Relaxed surfaces of Mg3Pd6Sn (P4/mmm)

Miller indices refer to the conventional cell with roughly a = 4.1 Å, c = 18.3 Å. A slab's termination, or an adsorbate's site, needn't be the most stable one. Unless it was free, the lattice is the bulk crystal's, which may come from another functional.

A (115) slab (30 Mg, 60 Pd and 10 Sn atoms), relaxed in PBEsol with the first 20 atoms held:
100
Lattice="5.8574 0 0 2.9287 23.2882 0 0 0 23.6005" pbc="T T F"
Mg 5.857 20.501 11.736
Pd 4.393 22.803 11.715
Pd 7.322 22.803 11.715
Pd 2.929 1.905 11.764
Sn 5.857 1.894 11.756
Pd 1.464 4.278 11.8
Pd 4.393 4.278 11.8
Sn 2.929 6.662 11.845
Pd 5.857 6.651 11.836
Mg 2.929 11.32 11.845
Pd 4.393 13.63 11.83
Pd 7.322 13.63 11.83
Mg 2.929 15.922 11.8
Mg 5.857 15.922 11.8
Pd 4.393 18.214 11.77
Pd 7.322 18.214 11.77
Mg 2.929 20.524 11.755
Pd 1.464 9.042 11.886
Pd 4.393 9.042 11.886
Mg 5.857 11.343 11.864
Mg 2.929 1.038 7.007
Mg 5.857 1.057 7.074
Mg 2.929 19.775 7.109
Mg 5.857 19.758 7.096
Sn 5.857 5.61 7.211
Mg 2.929 15.099 7.19
Mg 5.857 15.116 7.196
Pd 1.485 3.291 7.292
Pd 4.372 3.291 7.292
Pd 2.929 5.64 7.279
Pd 4.4 22.058 7.32
Pd 7.315 22.058 7.32
Pd 1.441 7.96 7.371
Pd 4.417 7.96 7.371
Sn 2.929 10.313 7.364
Pd 5.857 10.355 7.37
Pd 4.401 12.75 7.426
Pd 7.313 12.75 7.426
Pd 4.389 17.454 7.364
Pd 7.326 17.454 7.364
Pd 1.462 1.346 9.386
Pd 4.395 1.346 9.386
Pd 4.398 20.08 9.446
Pd 7.317 20.08 9.446
Sn 2.929 3.716 9.532
Pd 5.857 3.736 9.539
Pd 4.39 15.489 9.511
Pd 7.325 15.489 9.511
Mg 2.929 17.82 9.518
Mg 5.857 17.809 9.513
Mg 2.929 22.375 9.466
Mg 5.857 22.414 9.484
Pd 1.463 6.104 9.551
Pd 4.395 6.104 9.551
Pd 2.929 8.489 9.601
Sn 5.857 8.512 9.592
Mg 2.929 13.218 9.568
Mg 5.857 13.208 9.564
Pd 1.461 10.891 9.658
Pd 4.397 10.891 9.658
Pd 4.397 20.953 13.943
Pd 7.318 20.953 13.943
Sn 2.929 0.044 14.008
Pd 5.857 0.067 14
Pd 1.466 2.452 14.049
Pd 4.391 2.452 14.049
Mg 2.929 18.627 14.032
Mg 5.857 18.636 14.037
Pd 2.929 4.82 14.061
Sn 5.857 4.84 14.069
Mg 5.857 9.43 14.116
Mg 2.929 9.469 14.134
Mg 2.929 14.025 14.082
Mg 5.857 14.035 14.087
Pd 4.39 16.355 14.09
Pd 7.325 16.355 14.09
Pd 1.467 7.21 14.214
Pd 4.391 7.21 14.214
Pd 4.398 11.764 14.154
Pd 7.317 11.764 14.154
Pd 1.488 0.596 16.23
Pd 4.369 0.596 16.23
Pd 4.389 14.39 16.236
Pd 7.326 14.39 16.236
Pd 4.401 19.095 16.175
Pd 7.313 19.095 16.175
Sn 2.929 21.532 16.236
Pd 5.857 21.489 16.231
Pd 5.857 2.916 16.322
Pd 1.444 5.265 16.309
Pd 4.414 5.265 16.309
Pd 1.458 9.786 16.28
Pd 4.4 9.786 16.28
Sn 2.929 2.946 16.389
Mg 2.929 16.746 16.411
Mg 5.857 16.728 16.405
Mg 2.929 7.499 16.527
Mg 2.929 12.069 16.492
Mg 5.857 12.086 16.504
Mg 5.857 7.518 16.594

A (001) slab (6 Mg, 12 Pd and 2 Sn atoms), relaxed in PBEsol with the first 8 atoms held:
20
Lattice="4.1418 0 0 0 4.1418 0 0 0 30.5521" pbc="T T F"
Pd 2.071 0 12.8
Pd 0 2.071 12.8
Mg 2.071 2.071 14.546
Mg 0 0 14.576
Pd 2.071 0 16.333
Pd 0 2.071 16.333
Mg 0 0 18.096
Mg 2.071 2.071 18.096
Sn 0 0 7.215
Pd 2.071 2.071 7.195
Pd 2.071 0 9.039
Pd 0 2.071 9.039
Pd 2.071 2.071 10.865
Sn 0 0 10.97
Pd 2.071 0 19.85
Pd 0 2.071 19.85
Mg 0 0 21.664
Mg 2.071 2.071 21.664
Pd 2.071 0 23.308
Pd 0 2.071 23.308

A (100) slab (18 Mg, 36 Pd and 6 Sn atoms), relaxed in PBEsol with the first 20 atoms held:
60
Lattice="4.1418 0 0 0 18.1083 0 0 0 24.6744" pbc="T T F"
Mg 0 0 11.302
Pd 2.071 1.763 11.302
Mg 0 3.52 11.302
Pd 2.071 5.296 11.302
Sn 0 7.172 11.302
Pd 2.071 9.054 11.302
Sn 0 10.936 11.302
Pd 2.071 12.812 11.302
Mg 0 14.588 11.302
Pd 2.071 16.345 11.302
Mg 2.071 0 13.373
Pd 0 1.763 13.373
Mg 2.071 3.55 13.373
Pd 0 5.296 13.373
Pd 2.071 7.186 13.373
Pd 0 9.054 13.373
Pd 2.071 10.922 13.373
Pd 0 12.812 13.373
Mg 2.071 14.559 13.373
Pd 0 16.345 13.373
Mg 0 0 6.94
Mg 0 3.564 6.939
Mg 0 14.544 6.939
Pd 2.071 1.779 7.225
Sn 0 7.198 7.243
Sn 0 10.91 7.243
Pd 2.071 16.329 7.225
Pd 2.071 5.394 7.265
Pd 2.071 9.054 7.278
Pd 2.071 12.714 7.265
Mg 2.071 0 9.185
Pd 0 1.775 9.172
Mg 2.071 3.553 9.187
Pd 0 5.264 9.226
Pd 0 12.845 9.226
Mg 2.071 14.555 9.187
Pd 0 16.333 9.172
Pd 2.071 7.197 9.284
Pd 0 9.054 9.285
Pd 2.071 10.911 9.284
Pd 2.071 5.202 15.421
Sn 0 7.161 15.4
Pd 2.071 9.054 15.367
Sn 0 10.947 15.4
Pd 2.071 12.906 15.421
Mg 0 0 15.492
Pd 2.071 1.765 15.519
Mg 0 3.504 15.465
Mg 0 14.604 15.465
Pd 2.071 16.343 15.519
Pd 0 5.314 17.348
Pd 2.071 7.163 17.321
Pd 0 9.054 17.257
Pd 2.071 10.945 17.321
Pd 0 12.795 17.348
Pd 0 1.789 17.454
Pd 0 16.319 17.454
Mg 2.071 0 17.746
Mg 2.071 3.619 17.719
Mg 2.071 14.489 17.719

A (113) slab (24 Mg, 48 Pd and 8 Sn atoms), relaxed in PBEsol:
80
Lattice="5.8574 0 0 2.9287 20.1272 0 0 0 24.4214" pbc="T T F"
Mg 5.857 3.214 7.044
Mg 2.929 3.357 7.113
Pd 4.379 13.188 7.485
Pd 7.336 13.188 7.485
Pd 1.485 1.129 7.648
Pd 4.373 1.129 7.648
Mg 2.929 18.983 7.928
Mg 5.857 18.972 7.927
Sn 2.929 10.984 8.041
Pd 5.857 11.007 8.077
Pd 1.46 8.728 8.495
Pd 4.397 8.728 8.495
Sn 5.857 6.463 8.834
Pd 4.395 16.884 8.841
Pd 7.32 16.884 8.841
Pd 2.929 6.405 8.855
Pd 1.423 4.102 9.141
Pd 4.434 4.102 9.141
Mg 2.929 14.599 9.185
Mg 5.857 14.575 9.186
Mg 2.929 1.894 9.71
Mg 5.857 1.888 9.71
Pd 4.39 12.327 10.087
Pd 7.325 12.327 10.087
Pd 4.392 19.759 10.13
Pd 7.322 19.759 10.13
Pd 2.929 9.885 10.549
Sn 5.857 9.904 10.54
Mg 2.929 17.634 10.89
Mg 5.857 17.643 10.891
Pd 1.475 7.517 10.984
Pd 4.383 7.517 10.984
Sn 2.929 5.113 11.299
Pd 5.857 5.142 11.341
Pd 4.395 15.383 11.393
Pd 7.319 15.383 11.393
Pd 1.457 2.75 11.79
Pd 4.4 2.75 11.79
Mg 2.929 13.239 12.114
Mg 5.857 13.262 12.128
Mg 2.929 0.496 12.307
Mg 5.857 0.473 12.293
Pd 4.4 10.985 12.632
Pd 7.314 10.985 12.632
Pd 4.391 18.479 13.028
Pd 7.324 18.479 13.028
Sn 2.929 8.622 13.122
Pd 5.857 8.593 13.081
Pd 1.475 6.218 13.437
Pd 4.383 6.218 13.437
Mg 2.929 16.22 13.53
Mg 5.857 16.228 13.532
Sn 5.857 3.831 13.882
Pd 2.929 3.85 13.873
Pd 1.468 1.408 14.335
Pd 4.39 1.408 14.335
Pd 4.394 14.103 14.292
Pd 7.321 14.103 14.292
Mg 2.929 11.841 14.711
Mg 5.857 11.847 14.711
Mg 2.929 19.288 15.236
Mg 5.857 19.263 15.237
Pd 1.423 9.633 15.28
Pd 4.434 9.633 15.28
Pd 2.929 7.33 15.567
Sn 5.857 7.272 15.587
Pd 4.391 16.978 15.581
Pd 7.323 16.978 15.581
Pd 1.46 5.007 15.927
Pd 4.397 5.007 15.927
Pd 5.857 2.728 16.345
Sn 2.929 2.751 16.38
Mg 2.929 14.891 16.494
Mg 5.857 14.879 16.493
Pd 4.373 12.606 16.773
Pd 7.342 12.606 16.773
Pd 1.478 0.547 16.937
Pd 4.379 0.547 16.937
Mg 2.929 10.378 17.309
Mg 5.857 10.521 17.377
